Relaxed structures from a DFT study of the reaction O-TiCl3* + H2O → O-TiCl2(OH)* + HCl (co-reactant's ligand exchange; following O-H* + TiCl4 → O-TiCl3* + HCl; the grafted Ti is bonded to one O and one OH of the surface) on amorphous InGaZnO4 with 6.9 OH per nm²

They can include metastable forms and reference structures, such as a clean host or a free molecule. Learned potentials proposed many of the starting structures, and made any amorphous part.

A slab (Cl2Ga12H14In12O56TiZn12), relaxed in r2SCAN+rVV10 with the first 49 atoms held:
109
Lattice="10.829 0 0 0.3179 10.7511 0 0 0 30" pbc="T T F"
H 6.159 1.301 6.038
H 9.985 6.903 6
O 6.706 1.677 6.732
H 1.832 8.44 6.737
O 10.09 6.826 6.95
O 8.868 9.608 7.05
H 6.772 5.285 7.134
O 2.513 8.651 7.381
H 3.297 10.146 7.561
Zn 3.717 7.121 7.902
Zn 6.086 3.032 8.03
O 6.423 4.947 7.963
O 2.601 5.678 8.016
In 7.698 0.346 8.124
Zn 0.766 6.134 8.088
Ga 9.493 8.29 8.071
O 3.888 10.652 8.162
O 5.386 7.717 8.442
O 4.489 2.702 9.114
O 0.259 7.92 9.051
O 1.716 3.176 9.243
Zn 1.709 9.127 9.236
Ga 4.83 9.322 9.173
O 7.258 2.042 9.269
In 2.622 1.39 9.402
H 9.552 5.044 9.396
O 10.501 5.272 9.447
O 8.415 7.617 9.45
O 6.345 10.305 9.376
In 3.377 4.463 9.578
In 6.727 6.307 9.645
O 9.246 10.39 9.787
O 0.994 0.127 9.881
O 3.435 8.628 10.243
In 5.629 1.426 10.6
O 8.09 4.944 10.619
O 4.987 5.459 10.582
Ga 10.218 0.599 10.681
O 9.913 2.411 10.734
Zn 8.079 2.971 10.749
In 10.23 7.105 10.838
In 7.68 9.351 10.783
In 0.573 3.853 10.89
O 3.678 0.929 11.12
O 2.184 5.177 11.183
Zn 4.381 7.154 11.381
O 6.286 7.765 11.385
O 6.467 2.804 11.964
Zn 2.419 8.978 11.968
O 0.564 8.508 11.877
O 6.58 0.069 11.987
O 1.53 2.357 12.121
O 10.399 5.541 12.208
Zn 5.672 4.566 12.285
Ga 8.68 4.98 12.434
O 8.765 8.325 12.439
O 9.96 0.343 12.519
Ga 2.884 1.193 12.863
O 3.297 7.316 12.896
Ga 7.124 7.545 13.066
Ga 10.284 9.339 13.082
O 8.916 3.31 13.189
O 7.187 5.719 13.231
In 2.308 5.426 13.279
O 3.05 10.112 13.317
In 10.754 2.172 13.466
In 6.501 1.238 13.62
O 4.293 4.65 13.686
O 4.428 1.676 13.879
O 5.974 8.428 14.194
Zn 4.065 8.612 14.155
O 1.642 1.342 14.461
O 0.988 4.046 14.54
Ga 4.734 3.256 14.775
O 1.275 6.594 14.762
O 10.773 9.639 14.83
O 6.597 2.927 14.993
Ga 8.394 3.337 14.99
O 7.303 0.014 15.164
H 1.812 7.293 15.198
Zn 1.846 10.322 15.21
O 9.681 2.052 15.401
O 8.408 7.922 15.45
H 6.112 5.975 15.494
O 9.144 4.875 15.593
Ga 7.011 9.104 15.562
O 2.811 8.689 15.673
Zn 9.153 0.277 15.752
Ga 0.228 5.343 15.754
In 1.585 2.571 16.106
Zn 10.3 8.407 16.238
O 3.66 3.224 16.299
O 6.525 5.959 16.369
Ga 8.47 6.354 16.466
H 3.149 8.576 16.567
H 3.69 4.064 16.791
O 10.324 6.666 16.918
O 1.409 0.689 17.013
O 6.002 8.692 17.076
O 0.968 4.261 17.176
O 9.932 10.02 17.357
Cl 3.766 6.281 17.508
H 0.643 0.474 17.561
Ti 5.875 7.151 17.855
H 0.625 4.374 18.065
H 9.303 9.96 18.08
O 7.756 6.605 18.234
H 8.271 6.934 18.975
Cl 5.65 7.595 20.052
